Relaxed point defects in Hg2CaCd3F12 (Pmm2)

Each is one defect in a periodic cell, named by the atoms that it adds and removes. Nearby atoms may have rearranged, and its site needn't be the most stable one. Unless it was free, the lattice is the bulk crystal's, which may come from another functional.

One interstitial H atom (Ca6Cd18F72HHg12, charge +1), loosely relaxed in r2SCAN+rVV10:
109
Lattice="0 -10.8695 0 -11.5009 0 0 0 0 -11.5133" pbc="T T T"
F -1.882 -9.556 -11.512
F -1.886 -6.907 -11.492
F -9.51 -6.84 -11.49
Hg -11.48 -5.465 -11.504
Hg -7.672 -0.01 -11.51
F -9.914 -9.398 -11.217
H -10.747 -9.464 -10.428
F -3.832 -9.472 -9.59
F -0.014 -9.523 -9.623
F -7.673 -9.396 -9.602
Cd -5.717 -8.126 -9.584
Cd -1.959 -8.122 -9.585
F -3.841 -6.788 -9.562
F -3.838 -4.053 -9.575
F -0.001 -4.061 -9.573
F -7.667 -3.969 -9.561
Cd -1.945 -2.752 -9.587
Cd -9.601 -2.69 -9.614
Cd -5.742 -2.696 -9.601
F -3.836 -1.358 -9.571
F -0.048 -1.361 -9.645
F -7.707 -1.305 -9.615
F -11.431 -6.873 -9.529
F -7.546 -6.67 -9.53
Cd -9.386 -7.901 -9.444
F -1.895 -9.515 -7.75
F -9.615 -9.441 -7.766
F -9.603 -1.291 -7.76
Ca -3.84 -10.857 -7.695
Ca -7.679 -10.832 -7.7
F -5.755 -9.502 -7.716
F -5.736 -6.757 -7.669
F -1.907 -6.766 -7.721
Ca -3.831 -5.421 -7.67
Ca -0.002 -5.405 -7.668
F -1.917 -4.086 -7.702
F -9.584 -4.028 -7.714
F -5.719 -4.045 -7.704
F -5.779 -1.311 -7.743
F -1.914 -1.34 -7.725
Ca -0.009 -0.016 -7.681
F -9.53 -6.651 -7.609
Ca -7.615 -5.336 -7.639
F -11.498 -9.555 -5.768
F -7.69 -9.542 -5.756
F -7.689 -1.289 -5.774
F -3.849 -1.297 -5.77
F -0.001 -1.314 -5.766
F -3.845 -9.551 -5.729
Hg -1.914 -8.154 -5.739
Hg -9.58 -8.135 -5.715
Hg -5.754 -8.149 -5.724
F -3.811 -6.756 -5.741
F -0.001 -6.754 -5.75
F -7.648 -6.731 -5.724
F -7.656 -4.084 -5.719
F -3.839 -4.119 -5.737
F 0 -4.113 -5.741
Hg -9.584 -2.704 -5.748
Hg -5.748 -2.684 -5.74
Hg -1.934 -2.716 -5.749
Cd -0.008 -0.009 -3.863
Cd -7.694 -10.866 -3.814
Cd -3.853 -10.865 -3.823
F -9.589 -9.523 -3.789
F -1.901 -9.547 -3.782
F -9.591 -6.756 -3.785
F -5.736 -6.776 -3.779
F -1.9 -6.792 -3.775
Cd -3.836 -5.46 -3.822
Cd -7.654 -5.432 -3.816
Cd -0.001 -5.449 -3.819
F -9.584 -4.107 -3.808
F -5.746 -4.096 -3.802
F -1.919 -4.136 -3.823
F -9.582 -1.324 -3.811
F -5.774 -1.313 -3.814
F -1.951 -1.342 -3.832
F -5.826 -9.527 -3.734
F -0.04 -1.534 -2.106
F -7.669 -6.827 -1.957
F -3.855 -4.085 -1.964
F -7.662 -4.049 -1.965
Cd -9.571 -2.751 -1.964
Cd -1.969 -2.81 -1.988
Cd -5.752 -2.714 -1.951
F -7.675 -1.379 -1.955
F -3.855 -1.391 -1.99
F -11.458 -9.58 -1.926
F -3.835 -9.495 -1.949
Cd -1.914 -8.184 -1.917
Cd -9.608 -8.124 -1.931
Cd -5.761 -8.143 -1.909
F -11.496 -6.881 -1.92
F -3.816 -6.836 -1.933
F -11.499 -4.125 -1.941
F -7.815 -9.497 -1.812
Hg -0.188 -0.272 -0.212
F -2.058 -1.556 -0.054
F -9.64 -1.339 -0.073
F -5.771 -9.46 -0.012
F -5.748 -6.835 -0.003
Hg -7.637 -5.38 -0.023
Hg -3.829 -5.446 -0.013
F -1.905 -4.108 -0.009
F -9.583 -4 -0.007
F -5.742 -4.018 -0.013
F -5.753 -1.418 -0.013
Hg -3.876 -0.006 -0.024

One interstitial H atom (Ca6Cd18F72HHg12, charge -1), loosely relaxed in r2SCAN+rVV10:
109
Lattice="0 -10.8695 0 -11.5009 0 0 0 0 -11.5133" pbc="T T T"
F -7.611 -9.49 -9.606
F -3.872 -9.501 -9.598
F -0.032 -9.495 -9.637
Cd -9.586 -8.153 -9.624
Cd -5.743 -8.153 -9.611
Cd -1.938 -8.155 -9.632
F -7.612 -6.817 -9.606
F -3.873 -6.806 -9.6
F -0.029 -6.813 -9.639
F -7.643 -4.053 -9.593
F -3.83 -4.053 -9.582
F -11.499 -4.045 -9.6
Cd -9.57 -2.719 -9.609
Cd -5.739 -2.719 -9.605
Cd -1.915 -2.719 -9.615
F -11.498 -1.393 -9.6
F -7.644 -1.385 -9.592
F -3.832 -1.384 -9.582
F -9.574 -9.66 -7.933
F -9.574 -6.647 -7.931
F -1.947 -9.529 -7.819
F -1.947 -6.777 -7.827
Ca -3.815 -10.865 -7.699
F -5.738 -9.532 -7.705
F -5.737 -6.774 -7.708
Ca -7.66 -5.436 -7.717
Ca -3.813 -5.441 -7.7
Ca -0.002 -5.418 -7.721
F -9.553 -4.069 -7.744
F -5.735 -4.091 -7.724
F -1.916 -4.083 -7.736
F -9.554 -1.367 -7.742
F -1.917 -1.354 -7.738
F -5.736 -1.346 -7.723
Ca -7.66 -0.002 -7.719
Ca -0.003 -0.019 -7.72
H -11.09 -8.11 -6.098
F -3.805 -9.556 -5.76
F -7.647 -9.538 -5.759
Hg -9.511 -8.169 -5.793
Hg -5.709 -8.151 -5.758
F -7.641 -6.767 -5.76
F -3.803 -6.749 -5.761
F -7.631 -4.138 -5.758
F -3.814 -4.119 -5.757
F -11.423 -4.03 -5.78
Hg -9.524 -2.718 -5.757
Hg -5.724 -2.719 -5.758
Hg -1.873 -2.721 -5.76
F -11.43 -1.407 -5.781
F -7.633 -1.297 -5.758
F -3.815 -1.317 -5.757
F -0.495 -9.948 -5.729
Hg -1.888 -8.155 -5.739
F -0.522 -6.344 -5.73
F -5.748 -9.542 -3.825
F -5.746 -6.765 -3.824
Cd -7.67 -5.439 -3.826
Cd -3.822 -5.44 -3.831
Cd -0.005 -5.412 -3.801
F -9.563 -4.082 -3.784
F -5.742 -4.103 -3.811
F -1.909 -4.09 -3.802
F -9.565 -1.358 -3.785
F -1.91 -1.351 -3.802
F -5.742 -1.335 -3.81
Cd -7.67 -0.001 -3.822
Cd -3.823 0.001 -3.83
Cd -0.006 -0.027 -3.8
F -9.588 -9.623 -3.703
F -1.983 -9.537 -3.692
F -1.984 -6.775 -3.69
F -9.59 -6.688 -3.708
F -7.644 -9.486 -1.959
Cd -9.593 -8.154 -1.952
F -7.645 -6.822 -1.962
F -7.647 -4.055 -1.958
F -3.831 -4.049 -1.972
F -7.648 -1.385 -1.958
F -3.831 -1.391 -1.972
F -3.891 -9.5 -1.941
F -0.016 -9.492 -1.927
Cd -5.759 -8.154 -1.945
Cd -1.949 -8.155 -1.906
F -3.89 -6.809 -1.939
F -0.017 -6.816 -1.928
F -11.498 -4.045 -1.945
Cd -9.569 -2.72 -1.932
Cd -5.742 -2.72 -1.947
Cd -1.918 -2.72 -1.938
F -11.498 -1.394 -1.944
Hg -11.499 -10.867 -0.02
Hg -7.66 -10.865 -0.022
F -9.567 -9.464 -0.023
F -5.755 -9.471 -0.024
F -1.954 -9.478 -0.022
F -9.566 -6.843 -0.026
F -5.756 -6.838 -0.025
F -1.952 -6.832 -0.022
Hg -11.499 -5.442 -0.02
Hg -7.66 -5.443 -0.023
Hg -3.846 -5.43 -0.022
F -9.569 -4.032 -0.017
F -5.741 -4.023 -0.021
F -1.923 -4.031 -0.02
F -9.569 -1.407 -0.017
F -5.743 -1.417 -0.021
F -1.923 -1.409 -0.02
Hg -3.847 -0.01 -0.022

One interstitial H atom (Ca6Cd18F72HHg12, charge +1), relaxed in HSE06:
109
Lattice="0 -10.8695 0 -11.5009 0 0 0 0 -11.5133" pbc="T T T"
F -1.879 -9.56 -11.51
F -1.889 -6.897 -11.49
F -9.513 -6.837 -11.487
Hg -11.485 -5.459 -11.504
Hg -7.665 -0.015 -11.507
F -9.912 -9.416 -11.202
H -10.74 -9.468 -10.409
F -3.83 -9.476 -9.59
F -0.005 -9.525 -9.617
F -7.678 -9.4 -9.604
Cd -5.717 -8.128 -9.584
Cd -1.962 -8.118 -9.584
F -3.841 -6.785 -9.563
F -3.835 -4.057 -9.573
F -0.001 -4.065 -9.573
F -7.666 -3.978 -9.561
Cd -1.944 -2.752 -9.585
Cd -9.6 -2.693 -9.61
Cd -5.742 -2.698 -9.597
F -3.834 -1.358 -9.573
F -0.045 -1.354 -9.646
F -7.71 -1.309 -9.615
F -11.432 -6.863 -9.53
F -7.551 -6.672 -9.53
Cd -9.387 -7.896 -9.437
F -9.615 -9.446 -7.761
F -9.606 -1.298 -7.754
Ca -3.841 -10.86 -7.697
Ca -7.682 -10.838 -7.7
F -5.757 -9.508 -7.719
F -1.893 -9.518 -7.75
F -5.734 -6.759 -7.667
F -1.909 -6.765 -7.718
Ca -3.832 -5.422 -7.667
Ca -0.004 -5.404 -7.663
F -5.723 -4.051 -7.7
F -1.919 -4.087 -7.701
F -9.584 -4.034 -7.711
F -5.779 -1.315 -7.74
F -1.915 -1.341 -7.723
Ca -0.01 -0.023 -7.67
F -9.532 -6.653 -7.609
Ca -7.615 -5.339 -7.635
F -11.499 -9.551 -5.767
F -7.69 -9.537 -5.763
F -0.002 -6.76 -5.752
Hg -9.585 -2.704 -5.752
Hg -1.936 -2.714 -5.754
F -7.692 -1.297 -5.776
F -3.85 -1.302 -5.774
F -0.001 -1.319 -5.765
F -3.842 -9.545 -5.736
Hg -1.914 -8.152 -5.744
Hg -9.581 -8.137 -5.719
Hg -5.754 -8.15 -5.735
F -3.809 -6.763 -5.743
F -7.649 -6.739 -5.727
F -7.658 -4.081 -5.727
F -3.838 -4.112 -5.742
F -0.002 -4.106 -5.744
Hg -5.749 -2.684 -5.745
Cd -0.007 -0.008 -3.866
Cd -7.693 -10.865 -3.819
Cd -3.851 -10.864 -3.826
F -9.585 -9.519 -3.796
F -1.898 -9.54 -3.787
F -9.594 -6.757 -3.792
F -5.736 -6.78 -3.79
F -1.9 -6.789 -3.782
Cd -3.838 -5.459 -3.827
Cd -7.654 -5.432 -3.822
Cd -0.002 -5.445 -3.825
F -9.583 -4.102 -3.812
F -5.749 -4.093 -3.806
F -1.923 -4.129 -3.826
F -9.582 -1.325 -3.814
F -5.773 -1.316 -3.82
F -1.952 -1.342 -3.838
F -5.825 -9.523 -3.74
F -0.041 -1.528 -2.093
F -7.667 -6.821 -1.957
F -7.663 -4.055 -1.961
F -3.854 -4.085 -1.961
Cd -9.57 -2.752 -1.964
Cd -1.973 -2.808 -1.989
F -7.675 -1.373 -1.955
F -3.858 -1.385 -1.985
F -11.453 -9.577 -1.923
F -3.831 -9.499 -1.946
Cd -1.915 -8.179 -1.918
Cd -9.606 -8.117 -1.935
Cd -5.759 -8.141 -1.909
F -11.494 -6.871 -1.915
F -3.816 -6.828 -1.931
F 0 -4.126 -1.944
Cd -5.753 -2.711 -1.949
F -7.819 -9.499 -1.799
Hg -0.185 -0.27 -0.213
F -2.043 -1.546 -0.053
F -9.641 -1.336 -0.072
F -5.766 -9.467 -0.013
F -5.748 -6.828 -0.005
Hg -7.637 -5.383 -0.022
Hg -3.831 -5.444 -0.01
F -1.91 -4.11 -0.009
F -9.581 -4.009 -0.005
F -5.744 -4.026 -0.01
F -5.751 -1.41 -0.007
Hg -3.873 -0.005 -0.02

One interstitial H atom (Ca6Cd18F72HHg12, charge -1), relaxed in HSE06:
109
Lattice="0 -10.8695 0 -11.5009 0 0 0 0 -11.5133" pbc="T T T"
F -7.605 -9.495 -9.606
F -3.878 -9.504 -9.598
F -0.03 -9.499 -9.641
Cd -9.584 -8.153 -9.62
Cd -5.744 -8.153 -9.608
Cd -1.937 -8.155 -9.63
F -7.606 -6.813 -9.606
F -3.879 -6.803 -9.601
F -0.027 -6.809 -9.643
F -11.498 -4.05 -9.599
F -7.642 -4.056 -9.593
F -3.827 -4.057 -9.581
Cd -9.572 -2.72 -9.603
Cd -5.737 -2.72 -9.602
Cd -1.912 -2.719 -9.61
F -11.498 -1.388 -9.599
F -7.642 -1.384 -9.593
F -3.829 -1.38 -9.581
F -9.569 -9.67 -7.94
F -9.569 -6.643 -7.936
F -1.951 -9.528 -7.824
F -1.951 -6.779 -7.833
Ca -3.811 -10.862 -7.696
F -5.742 -9.533 -7.696
F -5.738 -6.774 -7.701
Ca -7.659 -5.435 -7.718
Ca -3.809 -5.445 -7.697
Ca -0.002 -5.422 -7.717
F -9.551 -4.069 -7.739
F -5.732 -4.091 -7.72
F -1.915 -4.083 -7.733
F -9.552 -1.369 -7.738
F -1.917 -1.353 -7.734
F -5.733 -1.347 -7.72
Ca -7.658 -0.007 -7.721
Ca -0.004 -0.017 -7.717
H -11.081 -8.095 -6.142
F -7.67 -9.526 -5.765
F -3.801 -9.546 -5.763
Hg -9.521 -8.178 -5.804
Hg -5.711 -8.15 -5.762
F -7.655 -6.775 -5.765
F -3.798 -6.759 -5.764
F -7.632 -4.13 -5.762
F -3.81 -4.114 -5.759
F -11.42 -4.02 -5.782
Hg -9.527 -2.717 -5.761
Hg -5.72 -2.72 -5.76
Hg -1.865 -2.721 -5.762
F -11.427 -1.413 -5.782
F -7.632 -1.302 -5.761
F -3.812 -1.322 -5.759
F -0.525 -9.961 -5.726
Hg -1.869 -8.155 -5.74
F -0.565 -6.322 -5.727
Cd -3.82 -10.864 -3.833
F -5.753 -9.539 -3.839
F -5.747 -6.769 -3.834
Cd -7.673 -5.442 -3.83
Cd -3.817 -5.444 -3.833
Cd -0.002 -5.415 -3.803
F -9.558 -4.082 -3.788
F -5.74 -4.102 -3.816
F -1.906 -4.087 -3.804
F -9.559 -1.358 -3.789
F -1.908 -1.352 -3.805
F -5.74 -1.338 -3.815
Cd -7.671 -0.002 -3.824
Cd -0.004 -0.025 -3.802
F -9.585 -9.616 -3.711
F -1.99 -9.531 -3.683
F -1.991 -6.781 -3.678
F -9.589 -6.698 -3.717
F -7.643 -9.492 -1.958
Cd -9.592 -8.153 -1.95
F -7.644 -6.818 -1.961
F -7.644 -4.06 -1.954
F -3.829 -4.054 -1.968
F -7.645 -1.382 -1.953
F -3.83 -1.387 -1.968
F -3.9 -9.504 -1.934
F -0.012 -9.496 -1.922
Cd -5.762 -8.154 -1.943
Cd -1.95 -8.155 -1.901
F -3.9 -6.806 -1.931
F -0.012 -6.812 -1.921
F -11.495 -4.051 -1.943
Cd -9.568 -2.72 -1.934
Cd -5.74 -2.721 -1.946
Cd -1.915 -2.72 -1.937
F -11.496 -1.388 -1.943
Hg -11.497 -10.866 -0.016
Hg -7.66 -10.865 -0.019
F -9.561 -9.469 -0.021
F -5.757 -9.478 -0.021
F -1.957 -9.482 -0.02
F -9.561 -6.838 -0.022
F -5.76 -6.831 -0.022
F -1.955 -6.828 -0.02
Hg -11.497 -5.442 -0.017
Hg -7.66 -5.443 -0.02
Hg -3.846 -5.432 -0.019
F -9.567 -4.037 -0.015
F -5.74 -4.03 -0.018
F -1.922 -4.036 -0.018
F -9.567 -1.402 -0.015
F -5.741 -1.411 -0.018
F -1.923 -1.402 -0.018
Hg -3.848 -0.008 -0.019

One interstitial H atom (Ca6Cd18F72HHg12, atomic moments summing to 0.6 μB), loosely relaxed in HSE06:
109
Lattice="0 -10.8695 0 -11.5009 0 0 0 0 -11.5133" pbc="T T T"
F -1.879 -9.549 -11.5
F -9.513 -6.863 -11.488
F -1.892 -6.89 -11.493
Hg -11.485 -5.463 -11.508
Hg -7.671 -0.014 -11.509
F -9.896 -9.448 -11.193
H -10.754 -9.506 -10.425
F -11.488 -9.535 -9.608
F -3.829 -9.475 -9.576
F -7.676 -9.404 -9.584
Cd -5.717 -8.131 -9.584
Cd -1.96 -8.121 -9.59
F -3.842 -6.79 -9.557
F -3.839 -4.056 -9.565
F -0.002 -4.07 -9.569
F -7.67 -3.984 -9.555
Cd -1.944 -2.75 -9.588
Cd -9.602 -2.695 -9.611
Cd -5.747 -2.696 -9.597
F -3.833 -1.366 -9.562
F -0.046 -1.364 -9.626
F -7.709 -1.322 -9.595
F -11.439 -6.883 -9.517
F -7.547 -6.682 -9.522
Cd -9.387 -7.901 -9.44
F -9.615 -9.456 -7.758
F -1.884 -9.52 -7.759
Ca -3.837 -10.861 -7.698
Ca -7.681 -10.842 -7.698
F -5.755 -9.514 -7.715
F -5.734 -6.759 -7.666
F -1.913 -6.763 -7.719
Ca -3.834 -5.422 -7.671
Ca -0.007 -5.408 -7.668
F -5.726 -4.054 -7.702
F -1.918 -4.089 -7.703
F -9.588 -4.04 -7.711
F -9.606 -1.301 -7.748
F -5.775 -1.315 -7.735
F -1.917 -1.339 -7.717
Ca -0.01 -0.027 -7.668
F -9.535 -6.657 -7.614
Ca -7.618 -5.343 -7.639
F 0.001 -9.552 -5.771
F -7.689 -9.538 -5.766
F -0.004 -6.758 -5.759
Hg -9.588 -2.705 -5.751
Hg -1.937 -2.716 -5.752
F -7.692 -1.297 -5.777
F -3.852 -1.301 -5.775
F -0.006 -1.321 -5.765
F -3.834 -9.545 -5.746
Hg -1.914 -8.152 -5.744
Hg -9.582 -8.138 -5.719
Hg -5.754 -8.15 -5.734
F -3.811 -6.76 -5.748
F -7.654 -6.737 -5.733
F -7.661 -4.082 -5.732
F -3.84 -4.114 -5.748
F -0.004 -4.111 -5.748
Hg -5.752 -2.685 -5.744
Cd -0.009 -0.007 -3.865
Cd -7.692 -10.864 -3.819
Cd -3.851 -10.862 -3.828
F -9.587 -9.522 -3.801
F -5.818 -9.524 -3.752
F -1.9 -9.538 -3.791
F -9.596 -6.758 -3.798
F -5.739 -6.779 -3.795
F -1.903 -6.787 -3.786
Cd -3.841 -5.457 -3.829
Cd -7.657 -5.43 -3.825
Cd -0.006 -5.445 -3.826
F -9.586 -4.104 -3.816
F -5.752 -4.092 -3.813
F -1.929 -4.127 -3.829
F -9.582 -1.327 -3.82
F -5.773 -1.314 -3.824
F -1.957 -1.34 -3.841
F -0.043 -1.528 -2.11
F -3.83 -9.492 -1.957
F -7.669 -6.813 -1.965
F -3.861 -4.08 -1.97
F -0.003 -4.119 -1.952
F -7.663 -4.045 -1.969
Cd -9.574 -2.751 -1.964
Cd -1.974 -2.803 -1.986
F -7.678 -1.371 -1.962
F -3.859 -1.386 -1.989
F -11.454 -9.566 -1.932
Cd -1.915 -8.177 -1.918
Cd -9.606 -8.121 -1.938
Cd -5.762 -8.143 -1.911
F -11.498 -6.868 -1.926
F -3.82 -6.828 -1.939
Cd -5.757 -2.707 -1.948
F -7.802 -9.484 -1.823
Hg -0.185 -0.273 -0.222
F -2.047 -1.544 -0.05
F -9.637 -1.354 -0.067
F -5.766 -9.461 -0.005
F -5.749 -6.826 -0.005
Hg -7.642 -5.385 -0.025
Hg -3.834 -5.441 -0.013
F -1.916 -4.104 -0.007
F -9.586 -4.02 -0.003
F -5.746 -4.018 -0.006
F -5.753 -1.406 -0.004
Hg -3.869 -0.003 -0.021
